Relaxed structures from a DFT study of Cu substituting for Si at the (211) twin boundary in C11b WSi2

They can include metastable forms and reference structures, such as a clean host or a free molecule. Learned potentials proposed many of the starting structures, and made any amorphous part.

A periodic cell (CuSi107W54), relaxed in r2SCAN with the first 27 atoms held:
162
Lattice="9.3358 3.9674 0 -2.8725 7.9348 0 0 0 25.8618" pbc="T T T"
W 0.801 2.884 0
Si 3.208 4.11 0
Si 0.976 5.38 0
Si 8.158 5.38 0
W 2.955 6.852 0
Si -1.82 8.077 0
Si 5.362 8.077 0
Si 3.13 9.347 0
W 5.109 10.819 0
Si 2.856 1.69 1.214
Si 5.011 5.657 1.214
Si 7.165 9.625 1.214
W 5.042 3.079 1.57
W 0.015 7.047 1.57
W 7.197 7.046 1.57
Si 0.013 4.447 1.991
Si 7.195 4.447 1.991
Si 2.168 8.414 1.991
Si 0.013 4.447 23.871
Si 7.195 4.447 23.871
Si 2.168 8.414 23.871
W 5.042 3.079 24.292
W 0.015 7.047 24.292
W 7.197 7.046 24.292
Si 2.856 1.69 24.648
Si 5.011 5.657 24.648
Si 7.165 9.625 24.648
Si 0.036 1.905 2.448
Si 2.191 5.872 2.447
Si 4.345 9.84 2.447
W 2.145 3.313 2.954
W 4.3 7.281 2.954
W 6.454 11.248 2.955
Si 4.288 4.71 3.426
Si -0.739 8.677 3.425
Si 6.443 8.677 3.427
Si 4.318 2.174 3.864
Si -0.71 6.141 3.864
Si 6.472 6.141 3.865
W -0.716 3.568 4.339
W 6.467 3.569 4.338
W 1.439 7.536 4.338
Si 1.434 4.984 4.842
Si 8.614 4.985 4.845
Si 3.589 8.952 4.843
Si 1.447 2.44 5.269
Si 3.603 6.407 5.269
Si 5.755 10.375 5.272
W 3.597 3.837 5.761
W -1.431 7.802 5.762
W 5.753 7.804 5.766
Si -1.436 5.234 6.239
Si 5.747 5.236 6.238
Si 0.719 9.203 6.233
Si 5.752 2.7 6.704
Si 0.726 6.665 6.699
Si 7.905 6.664 6.706
W 0.719 4.096 7.156
W 7.902 4.096 7.161
W 2.875 8.064 7.156
Si 0.715 1.527 7.663
Si 2.874 5.496 7.666
Si 5.026 9.464 7.668
Si 2.884 2.952 8.094
Si -2.143 6.913 8.095
Si 5.041 6.911 8.098
W 5.035 4.364 8.578
W -0.001 8.327 8.565
W 7.188 8.329 8.592
Si 0.007 5.762 9.071
Si 7.175 5.757 9.085
Si 2.15 9.732 9.061
Si 0.033 3.224 9.51
Si 7.207 3.22 9.53
Si 2.188 7.194 9.511
W 0.02 0.652 9.966
W 2.17 4.623 9.963
W 4.329 8.583 9.959
Si 2.134 2.061 10.481
Si 4.275 6.029 10.522
Si 6.436 9.993 10.497
Si 4.311 3.475 10.947
Si -0.713 7.454 10.935
Si 6.477 7.459 10.976
W 1.378 8.842 11.308
W 6.456 4.847 11.377
W -0.693 4.857 11.361
Si -0.676 2.268 11.713
Si 1.536 6.285 11.719
Si 3.596 10.148 11.729
W 1.355 1.085 12.932
Si 3.356 2.531 12.932
Si 1.147 3.834 12.931
Si 8.28 3.777 12.931
W 3.506 4.973 12.932
Si -1.64 6.53 12.931
Si 5.387 6.564 12.93
Cu 3.317 7.79 12.942
W 5.77 9.064 12.931
Si -0.678 2.267 14.149
Si 1.534 6.285 14.144
Si 3.592 10.147 14.132
W 6.454 4.846 14.485
W -0.695 4.855 14.502
W 1.374 8.841 14.556
Si 4.309 3.474 14.917
Si -0.715 7.453 14.928
Si 6.475 7.458 14.886
Si 4.272 6.029 15.339
Si 2.131 2.061 15.382
Si 6.433 9.992 15.365
W 0.018 0.651 15.896
W 2.168 4.622 15.9
W 4.327 8.582 15.902
Si 7.204 3.219 16.332
Si 0.031 3.223 16.352
Si 2.185 7.193 16.353
Si 0.005 5.761 16.791
Si 7.173 5.756 16.777
Si 2.148 9.731 16.802
W 5.033 4.364 17.284
W -0.003 8.327 17.298
W 7.186 8.329 17.269
Si 2.882 2.951 17.768
Si -2.144 6.912 17.767
Si 5.04 6.911 17.763
Si 0.713 1.526 18.199
Si 2.873 5.495 18.197
Si 5.024 9.463 18.194
W 0.718 4.096 18.706
W 7.9 4.096 18.701
W 2.875 8.064 18.706
Si 5.751 2.7 19.159
Si 0.724 6.664 19.164
Si 7.904 6.664 19.156
Si -1.437 5.234 19.623
Si 5.746 5.235 19.624
Si 0.717 9.203 19.63
W 3.596 3.837 20.101
W -1.432 7.802 20.1
W 5.751 7.804 20.096
Si 1.446 2.44 20.593
Si 3.602 6.407 20.593
Si 5.754 10.375 20.59
Si 1.433 4.984 21.021
Si 8.613 4.984 21.018
Si 3.589 8.953 21.02
W -0.716 3.568 21.523
W 6.466 3.569 21.524
W 1.439 7.536 21.525
Si 4.317 2.174 21.999
Si -0.71 6.14 21.998
Si 6.472 6.141 21.998
Si 4.288 4.71 22.436
Si -0.74 8.677 22.436
Si 6.442 8.677 22.435
W 2.145 3.313 22.907
W 4.3 7.281 22.907
W 6.454 11.248 22.907
Si 0.036 1.905 23.414
Si 2.192 5.872 23.415
Si 4.346 9.84 23.415

A periodic cell (CuSi107W54), relaxed in r2SCAN with the first 27 atoms held:
162
Lattice="9.3358 3.9674 0 -2.8725 7.9348 0 0 0 25.8618" pbc="T T T"
W 0.801 2.884 0
Si 3.208 4.11 0
Si 0.976 5.38 0
Si 8.158 5.38 0
W 2.955 6.852 0
Si -1.82 8.077 0
Si 5.362 8.077 0
Si 3.13 9.347 0
W 5.109 10.819 0
Si 2.856 1.69 1.214
Si 5.011 5.657 1.214
Si 7.165 9.625 1.214
W 5.042 3.079 1.57
W 0.015 7.047 1.57
W 7.197 7.046 1.57
Si 0.013 4.447 1.991
Si 7.195 4.447 1.991
Si 2.168 8.414 1.991
Si 0.013 4.447 23.871
Si 7.195 4.447 23.871
Si 2.168 8.414 23.871
W 5.042 3.079 24.292
W 0.015 7.047 24.292
W 7.197 7.046 24.292
Si 2.856 1.69 24.648
Si 5.011 5.657 24.648
Si 7.165 9.625 24.648
Si 0.032 1.903 2.449
Si 2.185 5.871 2.451
Si 4.339 9.838 2.452
W 2.138 3.311 2.955
W 4.292 7.278 2.956
W 6.447 11.245 2.954
Si 4.279 4.708 3.428
Si -0.746 8.675 3.427
Si 6.433 8.675 3.426
Si 4.308 2.171 3.866
Si -0.718 6.138 3.864
Si 6.462 6.138 3.864
W -0.726 3.565 4.337
W 6.455 3.565 4.339
W 1.428 7.533 4.34
Si 1.42 4.982 4.846
Si 8.602 4.98 4.842
Si 3.571 8.947 4.852
Si 1.433 2.436 5.273
Si 3.584 6.402 5.274
Si 5.741 10.369 5.271
W 3.579 3.833 5.764
W -1.447 7.799 5.76
W 5.733 7.798 5.761
Si -1.453 5.231 6.237
Si 5.727 5.233 6.238
Si 0.7 9.199 6.241
Si 5.729 2.693 6.704
Si 0.704 6.658 6.713
Si 7.886 6.658 6.697
W 0.694 4.089 7.153
W 7.881 4.089 7.155
W 2.85 8.057 7.168
Si 0.696 1.517 7.663
Si 2.845 5.492 7.674
Si 5 9.453 7.662
Si 2.854 2.948 8.117
Si -2.159 6.908 8.099
Si 5.004 6.908 8.104
W 5.012 4.361 8.574
W -0.025 8.32 8.576
W 7.153 8.319 8.564
Si -0.017 5.744 9.104
Si 7.157 5.75 9.067
Si 2.124 9.721 9.065
Si -0.004 3.211 9.498
Si 7.18 3.217 9.504
Si 2.111 7.166 9.598
W 2.146 4.572 9.946
W -0.011 0.634 9.973
W 4.291 8.578 9.98
Si 2.094 2.052 10.49
Si 4.206 6.013 10.514
Si 6.41 9.991 10.467
Si 4.28 3.487 10.944
Si 6.421 7.445 10.93
Si -0.646 7.417 10.966
W -0.833 4.805 11.342
W 6.428 4.852 11.353
W 1.404 8.899 11.355
Si -0.719 2.273 11.699
Si 3.594 10.217 11.706
Cu 1.407 6.264 11.809
Si 1.154 3.94 12.736
Si 3.188 7.713 12.801
W 1.347 1.081 12.931
Si 8.298 3.825 12.864
Si -1.686 6.516 12.919
Si 5.493 6.533 12.935
W 5.652 9.028 12.932
Si 3.312 2.568 12.96
W 3.581 5.03 12.967
Si -0.63 2.288 14.142
Si 1.524 6.224 14.121
Si 3.647 10.19 14.148
W -0.681 4.855 14.478
W 6.502 4.855 14.487
W 1.465 8.82 14.5
Si 4.342 3.489 14.91
Si -0.688 7.45 14.896
Si 6.49 7.46 14.905
Si 2.153 2.058 15.366
Si 4.302 6.028 15.362
Si 6.466 9.995 15.358
W 0.049 0.653 15.896
W 2.203 4.62 15.912
W 4.358 8.589 15.906
Si 0.065 3.228 16.339
Si 7.242 3.224 16.342
Si 2.211 7.188 16.339
Si 0.028 5.761 16.78
Si 7.209 5.76 16.779
Si 2.179 9.725 16.787
W 5.062 4.364 17.27
W 0.03 8.331 17.271
W 7.215 8.332 17.264
Si 2.908 2.949 17.764
Si -2.119 6.916 17.761
Si 5.063 6.915 17.765
Si 0.738 1.528 18.192
Si 2.894 5.496 18.195
Si 5.048 9.463 18.194
W 0.737 4.096 18.703
W 7.921 4.097 18.702
W 2.894 8.063 18.703
Si 5.771 2.698 19.157
Si 0.744 6.666 19.157
Si 7.926 6.666 19.156
Si -1.418 5.235 19.621
Si 5.764 5.235 19.623
Si 0.736 9.202 19.622
W 3.614 3.837 20.094
W -1.414 7.804 20.093
W 5.769 7.804 20.093
Si 1.461 2.441 20.589
Si 3.616 6.408 20.59
Si 5.77 10.376 20.589
Si 1.446 4.985 21.017
Si 8.628 4.985 21.017
Si 3.601 8.952 21.018
W -0.705 3.569 21.522
W 6.477 3.569 21.522
W 1.449 7.536 21.522
Si 4.326 2.174 21.997
Si -0.7 6.142 21.996
Si 6.481 6.141 21.996
Si 4.296 4.71 22.434
Si -0.731 8.678 22.434
Si 6.45 8.678 22.434
W 2.152 3.314 22.904
W 4.307 7.282 22.905
W 6.461 11.249 22.904
Si 0.042 1.906 23.414
Si 2.196 5.873 23.415
Si 4.351 9.841 23.415

A periodic cell (CuSi107W54), relaxed in r2SCAN with the first 27 atoms held:
162
Lattice="9.3358 3.9674 0 -2.8725 7.9348 0 0 0 25.8618" pbc="T T T"
W 0.801 2.884 0
Si 3.208 4.11 0
Si 0.976 5.38 0
Si 8.158 5.38 0
W 2.955 6.852 0
Si -1.82 8.077 0
Si 5.362 8.077 0
Si 3.13 9.347 0
W 5.109 10.819 0
Si 2.856 1.69 1.214
Si 5.011 5.657 1.214
Si 7.165 9.625 1.214
W 5.042 3.079 1.57
W 0.015 7.047 1.57
W 7.197 7.046 1.57
Si 0.013 4.447 1.991
Si 7.195 4.447 1.991
Si 2.168 8.414 1.991
Si 0.013 4.447 23.871
Si 7.195 4.447 23.871
Si 2.168 8.414 23.871
W 5.042 3.079 24.292
W 0.015 7.047 24.292
W 7.197 7.046 24.292
Si 2.856 1.69 24.648
Si 5.011 5.657 24.648
Si 7.165 9.625 24.648
Si 0.04 1.905 2.449
Si 4.348 9.839 2.449
Si 2.193 5.871 2.45
W 2.149 3.313 2.954
W 4.303 7.28 2.953
W 6.458 11.248 2.952
Si 4.291 4.71 3.428
Si -0.734 8.677 3.43
Si 6.447 8.677 3.427
Si 4.322 2.172 3.866
Si -0.704 6.14 3.867
Si 6.477 6.139 3.865
W -0.709 3.568 4.336
W 6.472 3.566 4.335
W 1.445 7.534 4.338
Si 1.441 4.983 4.846
Si 8.624 4.983 4.842
Si 3.595 8.949 4.844
Si 1.454 2.44 5.277
Si 3.608 6.404 5.274
Si 5.767 10.372 5.271
W 3.608 3.836 5.762
W -1.422 7.801 5.762
W 5.761 7.8 5.759
Si -1.424 5.236 6.247
Si 5.754 5.233 6.238
Si 0.729 9.203 6.24
Si 5.763 2.693 6.701
Si 0.734 6.655 6.713
Si 7.918 6.662 6.699
W 7.91 4.091 7.146
W 0.732 4.092 7.157
W 2.89 8.058 7.158
Si 0.731 1.524 7.662
Si 2.873 5.487 7.676
Si 5.045 9.46 7.663
Si 2.891 2.935 8.107
Si -2.113 6.918 8.121
Si 5.048 6.911 8.093
W 0.04 8.333 8.547
W 5.046 4.361 8.582
W 7.194 8.325 8.575
Si -0.015 5.785 9.148
Si 7.195 5.761 9.065
Si 2.168 9.724 9.07
Si 0.058 3.207 9.512
Si 7.227 3.214 9.501
Si 2.188 7.189 9.522
W -0.031 0.657 9.936
W 2.194 4.597 9.981
W 4.353 8.582 9.964
Si 2.136 1.942 10.522
Si 4.282 6.018 10.486
Si 6.518 10.015 10.481
Si 4.315 3.475 10.943
Si 6.467 7.449 10.938
Cu -0.703 7.465 10.984
W -0.71 4.764 11.381
W 6.462 4.848 11.358
W 1.535 8.842 11.388
Si -0.671 2.257 11.702
Si 1.394 6.267 11.666
Si 3.66 10.212 11.697
Si -1.656 6.558 12.828
Si 3.317 2.539 12.897
Si 8.306 3.818 12.916
W 3.498 5.048 12.942
Si 5.489 6.517 12.911
W 5.678 9.014 12.944
W 1.298 1.134 13.028
Si 1.11 3.807 12.953
Si 3.281 7.771 12.952
Si 1.453 6.243 14.132
Si 3.609 10.204 14.142
Si -0.7 2.288 14.168
W -0.748 4.872 14.503
W 6.447 4.851 14.492
W 1.42 8.824 14.503
Si 4.281 3.484 14.903
Si -0.755 7.458 14.902
Si 6.447 7.458 14.911
Si 2.105 2.067 15.37
Si 4.265 6.024 15.369
Si 6.423 10.002 15.361
W -0.005 0.655 15.912
W 2.157 4.627 15.897
W 4.311 8.585 15.889
Si 2.166 7.191 16.349
Si 0.012 3.234 16.357
Si 7.199 3.223 16.351
Si -0.018 5.766 16.789
Si 7.163 5.76 16.789
Si 2.137 9.727 16.788
W 5.02 4.363 17.272
W -0.01 8.333 17.277
W 7.169 8.333 17.277
Si 2.869 2.951 17.767
Si -2.157 6.918 17.768
Si 5.025 6.917 17.766
Si 0.702 1.53 18.201
Si 2.859 5.496 18.197
Si 5.012 9.463 18.198
W 0.708 4.099 18.705
W 7.887 4.097 18.706
W 2.863 8.065 18.702
Si 5.741 2.699 19.161
Si 0.714 6.668 19.161
Si 7.895 6.667 19.162
Si -1.446 5.237 19.626
Si 5.735 5.236 19.625
Si 0.708 9.204 19.625
W 3.588 3.838 20.095
W -1.439 7.805 20.097
W 5.742 7.805 20.096
Si 1.439 2.442 20.593
Si 3.594 6.409 20.592
Si 5.748 10.376 20.593
Si 1.427 4.986 21.021
Si 8.608 4.985 21.02
Si 3.581 8.953 21.02
W -0.722 3.57 21.523
W 6.459 3.569 21.523
W 1.433 7.537 21.522
Si 4.312 2.175 21.999
Si -0.714 6.142 21.999
Si 6.467 6.142 21.999
Si 4.284 4.71 22.436
Si -0.743 8.678 22.436
Si 6.438 8.677 22.436
W 2.142 3.313 22.905
W 4.296 7.28 22.905
W 6.451 11.248 22.905
Si 0.035 1.905 23.415
Si 2.189 5.873 23.415
Si 4.343 9.84 23.415

A periodic cell (CuSi107W54), relaxed in r2SCAN with the first 27 atoms held:
162
Lattice="9.3358 3.9674 0 -2.8725 7.9348 0 0 0 25.8618" pbc="T T T"
W 0.801 2.884 0
Si 3.208 4.11 0
Si 0.976 5.38 0
Si 8.158 5.38 0
W 2.955 6.852 0
Si -1.82 8.077 0
Si 5.362 8.077 0
Si 3.13 9.347 0
W 5.109 10.819 0
Si 2.856 1.69 1.214
Si 5.011 5.657 1.214
Si 7.165 9.625 1.214
W 5.042 3.079 1.57
W 0.015 7.047 1.57
W 7.197 7.046 1.57
Si 0.013 4.447 1.991
Si 7.195 4.447 1.991
Si 2.168 8.414 1.991
Si 0.013 4.447 23.871
Si 7.195 4.447 23.871
Si 2.168 8.414 23.871
W 5.042 3.079 24.292
W 0.015 7.047 24.292
W 7.197 7.046 24.292
Si 2.856 1.69 24.648
Si 5.011 5.657 24.648
Si 7.165 9.625 24.648
Si 0.036 1.905 2.447
Si 2.189 5.873 2.449
Si 4.343 9.84 2.449
W 2.144 3.313 2.959
W 4.298 7.28 2.959
W 6.453 11.248 2.958
Si 4.286 4.709 3.428
Si -0.739 8.677 3.427
Si 6.441 8.676 3.425
Si 4.316 2.174 3.866
Si -0.71 6.142 3.864
Si 6.471 6.14 3.864
W -0.718 3.568 4.341
W 6.464 3.567 4.343
W 1.437 7.536 4.344
Si 1.432 4.985 4.845
Si 8.614 4.984 4.841
Si 3.585 8.95 4.846
Si 1.446 2.441 5.272
Si 3.598 6.408 5.274
Si 5.754 10.374 5.269
W 3.597 3.837 5.775
W -1.432 7.804 5.768
W 5.749 7.801 5.768
Si -1.437 5.235 6.235
Si 5.744 5.231 6.235
Si 0.717 9.202 6.245
Si 5.747 2.696 6.708
Si 0.722 6.67 6.71
Si 7.906 6.664 6.699
W 0.715 4.097 7.161
W 7.898 4.095 7.158
W 2.873 8.063 7.168
Si 0.717 1.527 7.67
Si 2.863 5.499 7.671
Si 5.027 9.458 7.662
Si 2.869 2.944 8.104
Si -2.146 6.918 8.092
Si 5.036 6.908 8.092
W 5.028 4.357 8.612
W 0.001 8.334 8.594
W 7.184 8.324 8.582
Si -0.021 5.767 9.071
Si 7.183 5.754 9.068
Si 2.151 9.722 9.098
Si 0.04 3.219 9.51
Si 7.21 3.222 9.5
Si 2.175 7.214 9.545
W 0.013 0.649 9.961
W 2.149 4.635 9.959
W 4.342 8.574 9.96
Si 4.271 6.022 10.512
Si 6.463 9.99 10.477
Si 2.115 2.067 10.611
Si 4.148 3.475 10.883
Si 6.474 7.43 10.938
Si -0.711 7.479 10.958
W -0.73 4.849 11.358
W 6.496 4.834 11.38
W 1.413 8.825 11.415
Si -0.686 2.277 11.699
Si 1.428 6.255 11.703
Si 3.789 10.176 11.7
W 1.325 1.091 12.931
Cu 4.938 3.05 12.931
Si 1.155 3.78 12.931
Si 8.377 3.837 12.931
W 3.418 5.163 12.931
Si -1.668 6.529 12.931
Si 5.494 6.503 12.931
Si 3.292 7.764 12.931
W 5.707 8.989 12.931
Si -0.686 2.277 14.163
Si 1.427 6.255 14.16
Si 3.788 10.175 14.162
W 1.413 8.825 14.447
W -0.731 4.848 14.504
W 6.495 4.833 14.482
Si 6.474 7.43 14.925
Si -0.711 7.479 14.905
Si 4.147 3.475 14.979
Si 2.115 2.067 15.251
Si 4.271 6.022 15.35
Si 6.463 9.99 15.385
W 0.013 0.649 15.902
W 2.149 4.634 15.903
W 4.341 8.574 15.903
Si 2.175 7.214 16.318
Si 0.039 3.219 16.353
Si 7.21 3.222 16.363
Si -0.021 5.766 16.791
Si 7.183 5.753 16.794
Si 2.15 9.722 16.764
W 5.027 4.357 17.25
W 0.001 8.334 17.268
W 7.184 8.324 17.279
Si 2.869 2.944 17.758
Si -2.146 6.918 17.77
Si 5.036 6.908 17.77
Si 0.717 1.526 18.192
Si 2.863 5.499 18.191
Si 5.027 9.458 18.201
W 0.715 4.097 18.701
W 7.897 4.094 18.704
W 2.873 8.063 18.694
Si 5.747 2.696 19.154
Si 0.722 6.67 19.152
Si 7.906 6.664 19.163
Si -1.437 5.234 19.627
Si 5.744 5.231 19.627
Si 0.717 9.202 19.617
W 3.597 3.837 20.086
W -1.432 7.804 20.093
W 5.749 7.801 20.094
Si 1.446 2.441 20.59
Si 3.598 6.408 20.588
Si 5.754 10.374 20.593
Si 1.432 4.985 21.017
Si 8.614 4.984 21.021
Si 3.585 8.95 21.016
W -0.718 3.568 21.521
W 6.464 3.567 21.52
W 1.437 7.536 21.518
Si 4.316 2.173 21.996
Si -0.71 6.141 21.998
Si 6.47 6.14 21.998
Si 4.286 4.709 22.433
Si -0.739 8.677 22.435
Si 6.441 8.676 22.437
W 2.145 3.313 22.902
W 4.298 7.279 22.903
W 6.454 11.248 22.904
Si 0.037 1.905 23.414
Si 2.19 5.872 23.413
Si 4.344 9.839 23.413

A periodic cell (CuSi107W54), relaxed in r2SCAN with the first 27 atoms held:
162
Lattice="9.3358 3.9674 0 -2.8725 7.9348 0 0 0 25.8618" pbc="T T T"
W 0.801 2.884 0
Si 3.208 4.11 0
Si 0.976 5.38 0
Si 8.158 5.38 0
W 2.955 6.852 0
Si -1.82 8.077 0
Si 5.362 8.077 0
Si 3.13 9.347 0
W 5.109 10.819 0
Si 2.856 1.69 1.214
Si 5.011 5.657 1.214
Si 7.165 9.625 1.214
W 5.042 3.079 1.57
W 0.015 7.047 1.57
W 7.197 7.046 1.57
Si 0.013 4.447 1.991
Si 7.195 4.447 1.991
Si 2.168 8.414 1.991
Si 0.013 4.447 23.871
Si 7.195 4.447 23.871
Si 2.168 8.414 23.871
W 5.042 3.079 24.292
W 0.015 7.047 24.292
W 7.197 7.046 24.292
Si 2.856 1.69 24.648
Si 5.011 5.657 24.648
Si 7.165 9.625 24.648
Si 0.035 1.904 2.451
Si 2.188 5.871 2.454
Si 4.342 9.839 2.451
W 2.141 3.313 2.95
W 4.297 7.279 2.951
W 6.451 11.247 2.95
Si 4.285 4.709 3.429
Si -0.741 8.677 3.427
Si 6.438 8.676 3.428
Si 4.311 2.175 3.871
Si -0.711 6.14 3.868
Si 6.467 6.139 3.868
W -0.72 3.566 4.334
W 6.464 3.569 4.333
W 1.431 7.535 4.331
Si 8.609 4.982 4.843
Si 3.582 8.954 4.842
Si 1.429 4.987 4.853
Si 1.441 2.437 5.27
Si 3.592 6.399 5.278
Si 5.749 10.37 5.27
W 3.587 3.833 5.762
W -1.44 7.798 5.755
W 5.748 7.799 5.761
Si -1.44 5.235 6.238
Si 5.728 5.23 6.245
Si 0.711 9.201 6.241
Si 5.736 2.684 6.711
Si 0.73 6.668 6.73
Si 7.89 6.66 6.698
W 0.701 4.09 7.149
W 2.883 8.07 7.105
W 7.891 4.093 7.155
Si 0.702 1.526 7.659
Si 2.83 5.519 7.739
Si 5.009 9.457 7.66
Si 2.878 2.939 8.097
Si -2.153 6.906 8.091
Si 4.992 6.911 8.11
W 5.021 4.343 8.585
W -0.068 8.341 8.559
W 7.173 8.322 8.575
Si 7.152 5.749 9.064
Si 0.051 5.776 9.086
Si 2.136 9.619 9.096
Si 0.001 3.214 9.489
Si 7.185 3.206 9.497
Cu 2.161 7.161 9.491
W -0.011 0.64 9.98
W 2.147 4.527 10.009
W 4.368 8.606 9.994
Si 4.182 6.043 10.447
Si 2.108 2.038 10.476
Si 6.429 9.992 10.461
Si 4.293 3.466 10.939
Si 6.443 7.446 10.932
Si -0.715 7.452 10.924
W -0.758 4.84 11.353
W 6.432 4.848 11.36
W 1.385 8.849 11.421
Si 1.504 6.29 11.589
Si -0.715 2.274 11.697
Si 3.593 10.21 11.701
Si 1.127 3.843 12.819
W 1.349 1.077 12.938
Si 8.294 3.822 12.867
Si -1.686 6.518 12.915
Si 5.485 6.52 12.921
Si 3.258 7.787 12.859
W 5.663 9.018 12.936
Si 3.328 2.56 12.952
W 3.517 5.047 12.953
Si -0.656 2.275 14.142
Si 1.502 6.235 14.122
Si 3.641 10.204 14.146
W -0.69 4.857 14.481
W 6.483 4.854 14.493
W 1.457 8.817 14.508
Si 4.322 3.49 14.918
Si -0.705 7.454 14.905
Si 6.477 7.457 14.902
Si 2.144 2.061 15.368
Si 4.298 6.029 15.368
Si 6.455 9.996 15.361
W 0.038 0.655 15.896
W 2.193 4.624 15.905
W 4.348 8.589 15.899
Si 0.053 3.228 16.344
Si 7.232 3.225 16.348
Si 2.204 7.189 16.345
Si 0.019 5.761 16.782
Si 7.2 5.761 16.784
Si 2.172 9.727 16.791
W 5.053 4.365 17.272
W 0.022 8.332 17.271
W 7.207 8.333 17.264
Si 2.9 2.95 17.767
Si -2.127 6.917 17.764
Si 5.055 6.917 17.766
Si 0.73 1.528 18.195
Si 2.886 5.496 18.197
Si 5.041 9.463 18.195
W 0.732 4.097 18.701
W 7.915 4.097 18.701
W 2.888 8.064 18.702
Si 5.766 2.699 19.16
Si 0.739 6.666 19.159
Si 7.92 6.667 19.158
Si -1.423 5.235 19.622
Si 5.758 5.236 19.624
Si 0.731 9.202 19.624
W 3.609 3.837 20.094
W -1.418 7.804 20.093
W 5.764 7.805 20.092
Si 1.457 2.441 20.591
Si 3.612 6.409 20.592
Si 5.766 10.376 20.591
Si 1.443 4.985 21.019
Si 8.624 4.985 21.019
Si 3.598 8.953 21.02
W -0.708 3.569 21.521
W 6.474 3.569 21.522
W 1.446 7.537 21.521
Si 4.324 2.174 21.998
Si -0.703 6.142 21.997
Si 6.479 6.142 21.998
Si 4.293 4.71 22.436
Si -0.734 8.678 22.435
Si 6.448 8.678 22.435
W 2.15 3.314 22.904
W 4.305 7.281 22.904
W 6.459 11.249 22.904
Si 0.041 1.906 23.416
Si 2.195 5.873 23.416
Si 4.35 9.841 23.417

A periodic cell (CuSi107W54), relaxed in r2SCAN with the first 27 atoms held:
162
Lattice="9.3358 3.9674 0 -2.8725 7.9348 0 0 0 25.8618" pbc="T T T"
W 0.801 2.884 0
Si 3.208 4.11 0
Si 0.976 5.38 0
Si 8.158 5.38 0
W 2.955 6.852 0
Si -1.82 8.077 0
Si 5.362 8.077 0
Si 3.13 9.347 0
W 5.109 10.819 0
Si 2.856 1.69 1.214
Si 5.011 5.657 1.214
Si 7.165 9.625 1.214
W 5.042 3.079 1.57
W 0.015 7.047 1.57
W 7.197 7.046 1.57
Si 0.013 4.447 1.991
Si 7.195 4.447 1.991
Si 2.168 8.414 1.991
Si 0.013 4.447 23.871
Si 7.195 4.447 23.871
Si 2.168 8.414 23.871
W 5.042 3.079 24.292
W 0.015 7.047 24.292
W 7.197 7.046 24.292
Si 2.856 1.69 24.648
Si 5.011 5.657 24.648
Si 7.165 9.625 24.648
Si 0.039 1.905 2.449
Si 2.193 5.872 2.449
Si 4.347 9.84 2.448
W 2.148 3.314 2.953
W 4.303 7.281 2.951
W 6.457 11.249 2.95
Si 4.289 4.709 3.433
Si -0.736 8.679 3.429
Si 6.446 8.678 3.426
Si 4.32 2.174 3.866
Si -0.705 6.141 3.867
Si 6.476 6.14 3.866
W -0.711 3.568 4.333
W 6.471 3.568 4.336
W 1.443 7.537 4.335
Si 1.44 4.984 4.842
Si 8.622 4.985 4.844
Si 3.593 8.954 4.842
Si 1.454 2.438 5.279
Si 3.606 6.408 5.271
Si 5.763 10.374 5.271
W 3.602 3.837 5.765
W -1.429 7.801 5.755
W 5.761 7.803 5.76
Si -1.427 5.234 6.239
Si 5.753 5.233 6.235
Si 0.724 9.21 6.242
Si 5.752 2.696 6.708
Si 0.73 6.662 6.708
Si 7.92 6.662 6.707
W 0.726 4.091 7.148
W 7.907 4.093 7.148
W 2.891 8.067 7.147
Si 0.739 1.519 7.688
Si 2.878 5.497 7.651
Si 5.036 9.459 7.663
Si -2.133 6.913 8.097
Si 5.046 6.915 8.091
Si 2.855 2.928 8.19
W 0.031 8.29 8.531
W 5.043 4.366 8.582
W 7.197 8.324 8.585
Si -0.002 5.763 9.077
Si 7.191 5.763 9.072
Si 2.129 9.717 9.08
Si 0.145 3.195 9.528
Si 7.209 3.217 9.501
Si 2.195 7.19 9.501
W -0.038 0.611 9.962
W 2.186 4.694 9.951
W 4.337 8.584 9.966
Si 4.29 6.028 10.482
Si 6.441 9.994 10.474
Cu 2.129 2.087 10.56
Si 4.236 3.467 10.899
Si 6.476 7.451 10.937
Si -0.73 7.558 10.921
W 6.449 4.846 11.362
W -0.721 4.851 11.359
W 1.493 8.79 11.397
Si -0.634 2.271 11.684
Si 1.455 6.257 11.706
Si 3.618 10.21 11.695
Si 3.291 2.544 12.865
Si 1.106 3.819 12.928
Si 8.295 3.818 12.893
Si -1.679 6.525 12.901
Si 5.488 6.518 12.91
Si 3.27 7.781 12.937
W 5.668 9.014 12.94
W 1.324 1.068 13.006
W 3.505 5.052 12.954
Si 3.612 10.207 14.142
Si -0.702 2.263 14.153
Si 1.464 6.251 14.15
W -0.73 4.856 14.501
W 6.453 4.851 14.494
W 1.417 8.828 14.514
Si 4.282 3.48 14.893
Si -0.738 7.452 14.919
Si 6.449 7.453 14.911
Si 2.118 2.059 15.376
Si 4.272 6.023 15.368
Si 6.427 9.995 15.371
W 0.005 0.651 15.911
W 2.162 4.623 15.898
W 4.318 8.586 15.891
Si 7.201 3.222 16.35
Si 0.022 3.222 16.354
Si 2.172 7.193 16.355
Si -0.009 5.759 16.791
Si 7.172 5.757 16.79
Si 2.143 9.729 16.79
W 5.024 4.363 17.272
W -0.005 8.33 17.283
W 7.177 8.33 17.274
Si 2.876 2.949 17.768
Si -2.151 6.914 17.771
Si 5.03 6.916 17.767
Si 0.708 1.527 18.203
Si 2.863 5.494 18.199
Si 5.017 9.461 18.198
W 0.712 4.096 18.706
W 7.892 4.094 18.706
W 2.868 8.064 18.704
Si 5.745 2.698 19.162
Si 0.719 6.665 19.163
Si 7.9 6.665 19.163
Si -1.442 5.234 19.627
Si 5.739 5.234 19.624
Si 0.712 9.202 19.627
W 3.592 3.836 20.096
W -1.435 7.803 20.098
W 5.746 7.803 20.095
Si 1.442 2.44 20.594
Si 3.597 6.407 20.593
Si 5.75 10.374 20.593
Si 1.43 4.984 21.021
Si 8.61 4.984 21.021
Si 3.584 8.952 21.021
W -0.719 3.568 21.523
W 6.462 3.568 21.523
W 1.436 7.536 21.523
Si 4.314 2.174 21.999
Si -0.712 6.141 22
Si 6.469 6.141 21.999
Si 4.285 4.709 22.437
Si -0.742 8.677 22.437
Si 6.44 8.676 22.437
W 2.143 3.313 22.906
W 4.298 7.28 22.905
W 6.452 11.247 22.905
Si 0.036 1.905 23.416
Si 2.19 5.872 23.416
Si 4.345 9.84 23.416
